Relaxed structures: Pm-3m MgAu(110) on C2/c Y2SiO5(20-1)

4 cells of MgAu(110) on 1 of Y2SiO5(20-1), with [001] along [010]; the film is strained by +3.0% and −2.9% in the plane and −0.7% along its normal. The learned potential PET-MAD placed the film on the substrate, for up to three pairs of terminations. DFT then relaxed up to 6 Å on each side of the interface, with the rest of the substrate held and the rest of the film rigid, and the same atoms of each slab alone.

The interface (20 Au, 20 Mg, 60 O, 12 Si and 24 Y atoms), relaxed in r2SCAN+rVV10:
136
Lattice="6.704 0 0 -3.352 8.9375 0 0 0 44.8" pbc="T T F"
O 3.131 0.918 6.544
O 0.349 5.807 7.096
Y -1.746 5.235 7.483
O -1.769 7.508 7.5
O 3.585 3.387 7.578
Si 2.755 1.951 7.696
Y 0.362 7.988 7.672
O 2.525 8.719 7.919
O 1.224 2.347 8.169
O 3.182 6.132 8.515
Si 3.66 7.705 8.492
Y 5.622 1.935 8.563
Y 1.448 4.76 8.651
O 3.427 1.187 9.027
O -0.762 4.146 9.032
O 0.807 6.858 9.649
O -2.512 8.215 9.935
O -0.612 1.834 10.597
Y 1.714 1.258 10.741
O 1.453 3.858 10.922
Si 0.591 7.222 11.202
Y -0.814 4.036 11.268
O 3.839 4.965 11.369
O -0.071 8.68 11.478
O 3.361 2.421 11.825
O -0.438 6.15 11.855
Y -2.503 7.116 11.943
Si 2.741 3.924 11.958
O 1.938 7.293 12.153
Y 5.062 0.92 12.345
O 0.649 0.375 12.553
O -0.982 2.968 13.218
O 2.37 4.363 13.466
O 4.001 6.956 14.131
Y 1.71 6.412 14.339
O 5.29 0.038 14.531
Y 0.849 0.216 14.741
Si -0.611 3.407 14.726
O 2.914 1.182 14.829
O 0.008 4.911 14.859
O 0.438 2.356 15.394
O -0.008 7.564 15.364
Si 3.963 0.131 15.497
Y 2.503 3.322 15.483
O 4.766 3.5 15.693
Y -1.71 6.064 15.885
O 2.703 5.519 16.093
O -2.37 8.112 16.758
O 4.334 0.57 17.005
O 2.703 3.162 17.67
Y 4.994 2.618 17.878
O -1.938 5.182 18.07
Y 2.503 5.36 18.28
Si -2.741 8.551 18.265
O -0.008 1.117 18.399
O 0.438 6.325 18.368
O 0.009 3.771 18.903
O 2.914 7.5 18.934
Si -0.611 5.274 19.037
Y 0.849 8.466 19.022
O -1.414 8.643 19.232
Y 1.71 2.27 19.424
O 4.001 1.725 19.632
O 2.37 4.318 20.297
O -0.982 5.713 20.544
O 0.649 8.306 21.209
Y -1.642 7.761 21.417
O 1.938 1.388 21.609
Y 4.2 1.572 21.817
Si 2.755 4.764 21.801
O -0.426 2.52 21.926
O 3.357 6.272 21.922
O 3.817 3.724 22.464
Y -0.812 4.656 22.546
O 3.361 8.906 22.453
Si 0.625 1.471 22.601
O 1.437 4.844 22.776
Y 1.65 7.425 22.968
O -0.657 6.858 23.18
O 4.3 0.51 23.772
O 0.997 1.911 24.106
O -0.597 4.537 24.751
Y 1.692 3.975 24.977
O 1.412 6.487 25.165
Si 3.986 0.954 25.299
Y -0.91 6.712 25.308
O 3.312 2.447 25.44
O 3.775 7.74 25.437
O 3.524 5.214 25.904
O -0.419 8.811 25.902
O 5.384 1.198 26.089
Si 2.751 6.656 26.097
Y 0.883 0.917 26.17
Y 5.129 3.491 26.364
O 0.662 3.061 26.704
O 2.386 7.099 27.605
Mg 0.826 3.084 28.685
Mg 0.806 7.357 28.845
Au -1.071 5.176 28.929
Mg 3.937 7.322 28.94
Au 2.219 0.615 29.184
Au 6.011 0.847 29.35
Mg 4.071 2.706 29.38
Au 2.608 4.921 29.464
Au -0.915 7.263 31.204
Au 2.432 7.246 31.31
Mg 4.108 0.513 31.437
Mg 0.706 5.064 31.387
Au -0.832 2.811 31.522
Au 2.345 2.765 31.528
Mg 4.21 5.037 31.549
Mg 0.786 0.499 31.555
Au 2.451 0.525 33.77
Au 5.803 0.525 33.77
Mg 0.775 2.759 33.77
Mg 4.127 2.759 33.77
Au -0.901 4.994 33.77
Au 2.451 4.994 33.77
Mg -2.577 7.228 33.77
Mg 0.775 7.228 33.77
Mg 0.773 0.524 36.035
Mg 4.125 0.524 36.035
Au -0.905 2.758 36.044
Au 2.447 2.758 36.044
Mg 0.773 4.993 36.035
Mg 4.125 4.993 36.035
Au -0.905 7.227 36.044
Au 2.447 7.227 36.044
Au 2.452 0.522 38.194
Au 5.804 0.522 38.194
Au -0.9 4.991 38.194
Au 2.452 4.991 38.194
Mg 0.775 2.759 38.412
Mg 4.127 2.759 38.412
Mg -2.577 7.227 38.412
Mg 0.775 7.227 38.412

The strained slab of Pm-3m MgAu(110) alone (20 Au and 20 Mg atoms), relaxed in r2SCAN+rVV10:
40
Lattice="6.704 0 0 -3.352 8.9375 0 0 0 22.4" pbc="T T F"
Mg 0.772 2.753 6.481
Mg 4.124 2.753 6.481
Mg -2.58 7.222 6.481
Mg 0.772 7.222 6.481
Au 2.448 0.519 6.734
Au 5.8 0.519 6.734
Au -0.904 4.988 6.734
Au 2.448 4.988 6.734
Mg 0.772 0.519 8.926
Mg 4.124 0.519 8.926
Au -0.904 2.753 8.87
Au 2.448 2.753 8.87
Mg 0.772 4.988 8.926
Mg 4.124 4.988 8.926
Au -0.904 7.222 8.87
Au 2.448 7.222 8.87
Au 2.448 0.519 11.201
Au 5.8 0.519 11.201
Mg 0.772 2.753 11.201
Mg 4.124 2.753 11.201
Au -0.904 4.987 11.201
Au 2.448 4.987 11.201
Mg -2.58 7.222 11.201
Mg 0.772 7.222 11.201
Mg 0.771 0.518 13.466
Mg 4.123 0.518 13.466
Au -0.907 2.752 13.475
Au 2.445 2.752 13.475
Mg 0.771 4.987 13.466
Mg 4.123 4.987 13.466
Au -0.907 7.221 13.475
Au 2.445 7.221 13.475
Au 2.45 0.516 15.625
Au 5.801 0.516 15.625
Au -0.902 4.985 15.625
Au 2.45 4.985 15.625
Mg 0.773 2.752 15.843
Mg 4.125 2.752 15.843
Mg -2.579 7.221 15.843
Mg 0.773 7.221 15.843
